Relaxed structures: amorphous Si78B22 oxynitride with 43% N

A learned potential made each cell by melting and quenching, and DFT then relaxed it at 0 K.

A cell of the glass, with its volume free (B9N27O35Si31), relaxed in r2SCAN+rVV10:
102
Lattice="10.7996 0 0 0 10.7996 0 0 0 10.7996" pbc="T T T"
N 7.989 3.499 0.215
O 3.601 9.144 0.381
Si 7.089 2.079 0.49
N 8.192 5.801 0.567
N 1.025 9.395 0.582
Si 1.93 1.84 0.708
Si 4.859 4.108 0.703
O 3.326 4.703 0.812
N 8.251 8.288 0.846
B 8.702 4.495 1.018
Si 2.538 6.085 1.116
B 7.672 6.979 1.191
O 3.043 1.11 1.641
O 0.914 2.697 1.604
O 3.62 7.09 1.801
O 7.162 1.473 1.95
O 9.675 4.307 1.904
Si 3.713 8.703 2.014
O 6.636 6.947 2.089
O 5.38 4.139 2.248
O 1.34 5.96 2.215
O 9.076 10.593 2.169
Si 8.893 8.98 2.266
Si 0.892 9.357 2.271
O 5.196 9.147 2.448
O 10.401 8.39 2.597
Si 10.632 3.266 2.7
B 3.53 1.228 2.92
N 0.642 0.038 3.067
N 2.44 9.204 3.076
Si 6.267 8.14 3.157
O 9.677 2.071 3.289
Si 9.888 0.494 3.41
N 4.836 1.594 3.36
Si 6.519 1.608 3.408
N 7.791 8.754 3.546
Si 1.188 5.592 3.838
Si 5.692 4.169 3.857
N 0.54 4.036 3.987
N 2.74 1.166 4.204
N 6.932 3.053 4.177
Si 1.824 10.55 4.245
O 6.949 0.382 4.338
O 6.222 5.61 4.328
O 2.691 5.844 4.432
O 5.571 7.939 4.623
O 8.945 4.311 4.803
Si 7.849 9.947 4.775
Si 4.067 2.059 4.861
N 4.281 3.758 4.862
N 9.472 10.46 4.881
N 0.043 6.127 5.026
B 8.079 3.311 5.075
B 10.34 4.54 5.113
Si 5.917 6.644 5.539
Si 3.469 5.075 5.633
B 10.36 9.702 5.733
N 1.008 10.086 5.785
O 8.291 2.387 6.113
O 7.324 9.457 6.208
O 4.519 1.373 6.256
O 4.555 6.129 6.276
O 10.658 3.981 6.403
Si 0.238 7.119 6.365
O 1.783 7.773 6.472
N 9.877 8.487 6.545
O 6.753 4.537 6.604
N 7.24 6.909 6.719
O 2.47 4.568 6.813
Si 8.121 8.383 7.118
Si 1.87 9.259 7.079
B 7.766 1.838 7.225
O 3.332 9.95 7.163
Si 0.939 4.551 7.414
B 7.249 5.648 7.356
Si 3.745 0.688 7.48
O 8.378 0.697 7.724
O 2.397 1.544 7.802
B 6.878 3.867 7.812
N 0.44 6.16 7.86
N 6.669 2.482 8.006
N 7.436 4.969 8.618
O 0.926 3.55 8.698
O 4.685 0.719 8.776
N 7.874 8.92 8.753
N 1.374 9.029 8.895
Si 1.75 2.237 9.114
Si 8.164 10.681 9.114
Si 0.702 7.113 9.23
Si 5.837 1.7 9.333
O 10.036 7.421 9.807
N 9.563 10.182 9.992
N 7.118 0.808 10.09
Si 8.924 8.552 10.096
Si 0.406 10.309 10.101
N 1.05 1.054 10.167
O 2.748 2.679 10.333
Si 7.233 4.909 10.286
N 1.959 6.911 10.425
Si 2.253 8.625 10.468
O 5.658 5.207 10.598
N 5.468 2.61 10.762

A cell of the glass, with its volume free (B8N26O35Si31), relaxed in r2SCAN+rVV10:
100
Lattice="10.4913 0 0 0 10.4913 0 0 0 10.4913" pbc="T T T"
Si 8.122 5.268 0.031
N 9.41 6.49 0.267
O 0.277 2.185 0.387
B 4.053 4.851 0.516
O 8.279 0.786 0.669
N 4.423 3.447 0.673
O 0.535 4.693 0.773
B 0.006 5.84 1.172
O 3.2 5.548 1.338
N 1.109 10.39 1.28
O 9.171 9.046 1.379
O 7.513 5.008 1.485
O 2.107 8.145 1.526
B 2.253 9.508 1.566
Si 9.098 7.507 1.749
Si 8.292 10.319 1.992
O 6.479 2.868 2.287
Si 4.828 3.11 2.305
N 0.002 6.692 2.334
O 3.31 10.01 2.278
O 7.663 7.242 2.398
O 6.835 9.649 2.446
Si 7.451 4.086 2.823
Si 3.707 5.954 2.82
Si 0.523 0.068 2.925
Si 1.364 7.59 2.895
O 4.262 1.776 2.964
Si 6.424 8.13 2.997
N 4.929 7.191 3.077
N 9.344 0.453 3.218
O 9.016 3.979 3.343
N 4.299 4.408 3.321
Si 3.247 0.661 3.441
O 2.37 6.528 3.605
N 1.617 1.163 3.729
N 0.879 8.999 3.754
N 6.79 4.496 4.299
B 5.222 7.113 4.539
O 1.814 3.656 4.66
N 6.394 7.939 4.706
O 9 8.515 4.651
Si 5.177 4.576 4.775
O 3.711 0.108 4.868
Si 9.033 0.966 4.905
O 10.08 2.406 4.905
Si 9.397 3.943 4.949
Si 1.246 2.173 5.047
N 7.497 1.514 5.087
Si 10.481 8.99 5.265
Si 6.979 3.034 5.445
N 4.579 6.101 5.387
B 1.472 4.635 5.569
N 0.075 5.042 5.557
Si 7.792 8.006 5.609
O 5.377 3.31 5.848
N 10.174 0.066 5.941
O 8.308 3.792 6.161
O 8.384 6.59 6.172
N 0.466 7.694 6.358
Si 3.535 10.29 6.428
Si 9.945 6.305 6.542
O 4.637 9.13 6.648
N 2.379 4.818 6.725
N 1.42 2.053 6.766
O 7.659 9.058 6.823
Si 3.757 5.875 6.907
N 1.99 9.736 7.04
O 4.012 1.025 7.346
Si 0.82 0.534 7.593
Si 1.668 8.131 7.556
Si 2.003 3.423 7.727
O 5.033 5.221 7.693
N 3.209 7.298 7.765
O 9.94 5.991 8.148
Si 4.533 8.389 8.082
O 5.989 7.706 8.283
Si 7.274 8.712 8.345
O 3.315 3.088 8.625
O 7.97 1.923 8.728
Si 3.522 1.456 8.843
O 0.811 3.756 8.778
N 10.065 0.292 9.024
O 0.852 7.969 9.026
O 8.643 8.169 8.995
N 1.982 0.825 9.137
Si 5.785 5.108 9.094
Si 9.907 7.228 9.19
N 6.93 10.102 9.246
B 7.714 3.095 9.332
O 4.517 9.544 9.255
O 7.148 5.944 9.444
B 5.546 0.033 9.478
Si 8.397 0.572 9.509
N 6.317 3.529 9.509
N 4.959 1.321 9.848
N 8.811 3.867 9.901
Si 10.489 3.577 10.147
O 4.646 5.654 10.095
B 5.292 2.721 10.169
Si 0.767 0.727 10.287

A cell of the glass, with its volume free (B9N27O35Si31), relaxed in r2SCAN+rVV10:
102
Lattice="11.1234 0 0 0 11.1234 0 0 0 11.1234" pbc="T T T"
B 6.445 5.775 0.232
Si 8.714 6.835 0.25
B 9.863 0.727 0.299
N 3.83 2.266 0.272
O 10.875 9.603 0.335
B 9.905 8.635 0.366
Si 8.036 1.663 0.609
Si 3.059 6.335 0.621
O 1.996 11.12 0.677
Si 2.645 3.334 0.901
N 3.498 4.77 1.188
N 7.355 6.211 1.175
O 4.144 7.431 1.2
N 10.024 7.405 1.189
N 6.657 1.907 1.535
N 9.566 1.463 1.601
Si 4.902 1.796 1.569
N 1.64 6.654 1.567
Si 2.663 10.939 2.123
Si 0.207 7.354 2.237
N 4.303 0.351 2.274
O 2.191 2.721 2.347
O 2.761 9.337 2.272
Si 3.835 8.194 2.613
Si 4.199 4.553 2.753
Si 6.88 5.88 2.798
N 5.026 3.052 2.874
O 5.263 5.767 2.944
Si 6.753 2.897 2.97
N 11.117 8.937 3.059
Si 9.392 0.968 3.191
Si 1.991 6.13 3.278
O 1.782 0.3 3.413
N 5.145 8.945 3.41
B 1.984 3.461 3.492
N 7.435 4.396 3.498
O 0.407 6.384 3.612
N 8.985 10.44 3.63
N 2.745 4.676 3.703
O 3.101 7.228 3.703
B 9.783 9.224 3.683
Si 4.923 10.654 3.685
O 7.995 1.954 3.791
N 7.323 7.113 3.843
O 6.371 0.125 4.101
B 0.841 9.091 4.144
O 1.052 3.098 4.358
B 8.638 7.095 4.492
O 9.384 8.215 4.527
N 10.065 1.717 4.639
Si 6.082 8.08 4.554
Si 7.642 10.482 4.793
B 8.842 2.349 4.948
O 3.855 10.881 4.893
O 9.076 5.918 5.037
Si 2.215 10.861 4.956
Si 7.908 4.777 5.172
N 1.568 9.332 5.179
Si 0.429 2.078 5.421
O 7.005 9.125 5.372
O 5.154 7.266 5.602
N 8.368 3.291 5.89
N 1.472 0.839 6.014
O 8.26 0.113 6.066
O 4.369 4.687 6.204
O 6.832 5.424 6.201
Si 5.323 5.966 6.533
O 3.403 2.342 6.778
O 0.554 2.847 6.887
O 6.035 2.937 7.185
Si 4.49 3.433 7.249
Si 1.908 1.934 7.303
Si 7.632 2.991 7.45
O 6.146 10.918 7.542
Si 7.729 0.066 7.616
O 8.099 1.587 8.087
O 4.983 6.264 8.084
O 8.15 4.124 8.482
N 3.842 9.854 8.558
O 8.506 10.138 8.56
N 4.057 3.806 8.878
Si 5.258 10.698 8.94
N 1.99 1.933 9.033
B 2.661 9.848 9.018
O 4.728 1.158 9.165
Si 4.448 5.414 9.388
O 10.497 3.381 9.531
O 1.441 9.875 9.516
Si 3.695 2.262 9.654
Si 9.033 4.032 9.84
Si 0.605 2.419 10.011
O 3.178 6.213 10.119
Si 7.858 9.971 10.105
N 6.23 10.138 10.155
N 5.735 5.315 10.43
O 9.115 5.569 10.415
N 11.041 0.941 10.593
N 8.661 8.505 10.766
Si 0.812 10.646 10.807
O 8.271 3.055 10.903
N 8.577 0.219 10.989
O 1.34 3.404 11.103

A cell of the glass, with its volume free (B9N25O34Si29), relaxed in r2SCAN+rVV10:
97
Lattice="10.7005 0 0 0 10.7005 0 0 0 10.7005" pbc="T T T"
Si 7.44 5.413 0.131
B 2.887 6.761 0.052
N 7.646 3.733 0.217
N 3.679 5.586 0.331
Si 9.36 3.412 0.395
N 10.288 4.871 0.447
N 4.114 0.491 0.499
Si 3.167 4.018 0.538
B 4.991 5.922 0.718
O 1.631 6.72 0.687
N 1.476 10.172 0.895
O 6.573 1.576 0.99
Si 2.653 0.716 1.104
B 7.462 2.569 1.083
O 9.73 9.23 1.065
Si 0.885 5.454 1.404
O 4.234 3.223 1.505
O 1.819 4.128 1.48
O 7.795 6.211 1.556
N 8.744 2.483 1.854
O 5.265 6.202 2.044
Si 0.35 9.671 2.021
N 2.427 1.544 2.613
Si 6.705 6.606 2.68
O 0.281 5.921 2.837
Si 3.825 2.555 2.94
O 0.889 8.437 2.88
O 0.154 0.17 3.119
O 6.622 8.138 3.168
B 8.95 2.448 3.293
Si 0.976 1.512 3.613
O 5.094 1.83 3.663
N 10.301 2.658 3.776
Si 0.434 7.216 3.8
O 6.733 10.564 3.893
O 3.423 3.755 3.954
O 7.04 5.724 4.003
N 7.813 2.291 4.465
Si 6.547 9.083 4.483
Si 6.334 1.29 4.569
O 9.789 7.665 4.576
O 1.553 6.867 4.927
N 1.464 2.004 5.219
Si 0.18 3.092 5.336
Si 3.86 4.031 5.489
O 5.491 4.22 5.498
Si 6.684 5.283 5.485
B 1.628 5.635 5.503
N 5.163 8.9 5.604
N 0.371 4.826 5.654
N 7.6 8.538 5.731
O 2.869 5.24 5.926
Si 8.247 2.852 6.039
O 8.211 4.622 6.017
Si 9.277 8.298 6.002
O 3.083 0.294 6.076
N 5.777 0.848 6.22
Si 4.532 10.307 6.393
O 3.644 2.837 6.514
O 6.197 6.383 6.524
Si 2.431 1.752 6.647
N 9.796 2.557 6.596
Si 9.776 5.325 6.699
Si 6.262 7.998 6.653
N 10.038 9.548 6.789
N 9.326 6.908 7.1
O 7.278 2.632 7.299
Si 6.563 1.24 7.73
N 1.349 2.369 8.003
N 4.187 9.825 8.045
O 10.145 4.577 8.091
Si 9.321 10.116 8.123
Si 10.475 2.962 8.189
N 7.694 10.697 8.154
N 6.126 8.21 8.363
O 3.273 1.306 8.471
B 3.115 10.641 8.53
Si 9.196 7.184 8.794
O 1.925 10.078 8.852
Si 4.483 8.431 8.961
O 5.797 1.456 9.142
Si 7.082 9.412 9.13
B 2.329 2.248 9.181
N 8.66 8.72 9.412
O 10.619 6.846 9.557
N 10.137 10.499 9.64
O 9.865 2.631 9.702
N 8.514 5.923 9.668
O 2.935 3.373 9.777
N 3.453 7.82 9.992
Si 1.045 10.692 10.042
B 9.89 5.803 10.151
O 1.704 1.495 10.369
B 9.533 9.464 10.438
O 6.335 9.949 10.443
O 5.956 5.894 10.459
Si 5.607 0.76 10.642

A cell of the glass, with its volume free (B8N26O35Si31), relaxed in r2SCAN+rVV10:
100
Lattice="10.5468 0 0 0 10.5468 0 0 0 10.5468" pbc="T T T"
Si 4.531 2.262 0.035
Si 5.984 9.194 0.297
Si 4.858 5.239 0.448
Si 2.058 5.876 0.559
Si 9.96 6.486 0.679
O 9.039 5.127 0.815
O 9.079 7.827 0.865
N 4.382 8.983 0.87
N 4.749 3.656 1.03
Si 8.879 9.442 1.023
B 3.116 9.812 0.967
O 5.287 1.365 1.222
O 1.554 4.529 1.267
O 7.279 9.556 1.263
O 7.401 3.057 1.65
O 5.056 6.374 1.621
O 2.594 7.043 1.565
O 2.042 1.998 1.65
Si 4.058 7.645 1.916
Si 5.839 2.744 2.003
Si 8.65 4.05 2.015
O 9.637 10.512 2.025
O 0.199 6.527 2.116
N 10.008 2.945 2.2
Si 1.182 3.319 2.197
N 2.796 10.284 2.334
B 2.032 0.96 2.561
Si 9.998 1.311 2.91
O 8.03 4.94 3.296
Si 10.321 7.091 3.542
N 4.022 8.344 3.498
O 5.56 2.825 3.552
O 8.72 7.415 3.589
B 3.386 9.672 3.556
N 1.088 1.276 3.658
O 1.739 3.64 3.729
O 0.596 8.385 4.053
Si 7.696 6.284 4.189
O 6.201 6.949 4.251
N 9.279 1.239 4.374
B 1.331 2.581 4.484
O 0.112 5.869 4.569
O 3.332 10.402 4.733
Si 4.828 7.665 4.851
O 7.107 10.474 4.998
Si 5.732 3.053 5.157
Si 8.047 1.174 5.483
O 7.237 2.554 5.547
O 5.829 4.66 5.457
Si 10.499 1.013 5.596
Si 0.792 8.587 5.684
N 0.842 2.532 5.837
O 8.209 6.136 5.755
B 10.493 6.116 5.9
N 3.97 6.569 5.917
O 5.256 8.865 5.869
N 4.493 2.332 5.964
N 0.912 10.24 5.971
Si 2.617 10.083 6.189
O 10.364 7.446 6.348
N 2.388 8.39 6.263
Si 6.575 9.675 6.295
Si 5.144 5.562 6.625
N 9.19 0.815 6.744
O 0.079 5.147 6.803
B 2.915 7.162 6.756
O 7.755 8.658 6.772
Si 7.808 7.054 7.043
Si 4.689 1.303 7.167
Si 0.568 3.66 7.173
N 6.169 0.414 7.363
N 6.235 6.554 7.494
N 3.265 0.402 7.581
N 4.544 4.561 7.852
N 2.333 6.551 7.966
O 1.928 3.858 8.082
O 7.443 3.877 8.064
N 9.868 3.054 8.155
Si 9.728 1.328 8.273
B 8.46 3.04 8.46
Si 3.017 5.019 8.493
O 8.359 6.768 8.596
Si 5.936 3.974 8.714
O 0.796 8.402 8.692
N 0.691 0.661 8.762
Si 6.679 1.006 8.892
B 1.272 7.126 8.867
Si 2.39 0.703 9.075
N 8.217 1.687 9.096
N 5.519 2.319 9.106
Si 6.772 6.582 9.141
Si 0.629 9.717 9.636
O 6.059 10.405 9.811
O 3.133 1.91 9.867
N 6.203 5.181 9.937
N 3.373 5.413 10.136
N 0.769 6.435 10.105
O 6.382 7.836 10.056
O 9.641 9.832 10.175
N 2.208 10.023 10.359

A cell of the glass, with its volume free (B9N27O35Si31), relaxed in r2SCAN+rVV10:
102
Lattice="10.5402 0 0 0 10.5402 0 0 0 10.5402" pbc="T T T"
N 5.102 2.75 0.033
Si 3.186 7.269 0.04
N 9.558 1.039 0.298
O 4.813 7.23 0.255
O 7.861 3.102 0.385
N 10.521 3.646 0.358
O 6.977 0.778 0.83
N 2.262 3.529 0.778
Si 6.513 2.471 0.946
Si 3.847 3.167 1.202
N 8.924 6.719 1.189
O 2.481 6.634 1.354
Si 9.691 8.314 1.391
Si 8.574 0.532 1.619
Si 0.867 3.695 1.822
O 3.893 1.772 2.006
O 8.743 9.521 1.996
O 4.287 4.438 2.084
O 2.45 10.333 2.177
O 6.855 7.895 2.334
O 0.606 5.178 2.422
O 6.643 5.333 2.402
N 0.543 8.101 2.421
O 6.352 2.662 2.52
Si 7.73 6.536 2.585
Si 1.403 6.582 2.613
O 4.93 9.782 2.639
Si 3.802 0.422 2.85
O 0.737 2.502 2.842
N 8.7 1.563 2.938
Si 1.348 9.514 3.023
Si 5.155 5.341 3.088
Si 5.563 8.378 3.175
N 4.567 7.001 3.304
O 0.212 0.029 3.433
Si 10.262 1.582 3.748
Si 7.432 2.369 3.758
N 1.959 6.415 4.248
O 2.329 9.151 4.303
O 3.989 1.004 4.383
N 7.997 6.523 4.409
N 7.817 3.727 4.559
O 6.609 1.265 4.655
N 4.579 4.986 4.708
Si 3.638 6.473 4.656
N 6.235 8.64 4.744
N 10.227 2.095 5.281
B 7.534 7.77 5.291
Si 5.199 1.339 5.421
Si 8.089 5.045 5.374
B 1.552 9.464 5.417
O 8.544 8.763 5.473
B 5.758 9.458 5.654
O 1.61 0.17 5.875
Si 1.537 6.966 5.861
N 0.651 8.427 5.853
O 5.148 2.73 6.247
N 3.254 7.126 6.222
Si 4.538 4.263 6.257
Si 0.441 1.2 6.395
O 6.992 7.283 6.528
N 5.233 10.423 6.454
Si 9.705 8.911 6.551
O 2.991 3.972 6.719
N 9.847 0.028 7.112
O 0.925 6.049 7.08
N 8.07 5.012 7.182
N 5.144 5.479 7.396
O 1.265 2 7.532
Si 6.767 6.099 7.572
Si 4.013 6.84 7.728
B 8.773 0.35 7.873
Si 2.364 3.083 7.93
O 9.29 8.075 7.909
Si 4.588 9.992 8.021
O 3.013 10.271 8.103
N 4.883 8.304 8.306
B 8.673 4.42 8.429
O 1.163 8.628 8.443
O 9.112 3.121 8.648
N 7.792 0.512 8.678
O 3.578 2.34 8.726
Si 1.32 5.803 8.673
N 1.505 4.143 8.933
N 2.869 6.531 9.024
O 6.788 6.662 9.099
Si 10.352 8.075 9.137
N 5.178 0.544 9.26
Si 2.065 9.687 9.256
B 4.62 1.885 9.475
O 8.649 5.197 9.6
Si 5.835 7.813 9.671
Si 6.717 0.059 9.815
O 1.117 0.337 9.838
N 0.11 6.51 9.751
O 6.714 9.042 10.223
Si 9.295 2.698 10.263
B 1.3 3.721 10.272
B 10.435 0.004 10.366
B 9.385 6.013 10.416
O 2.8 8.863 10.442
N 10.072 9.106 10.447
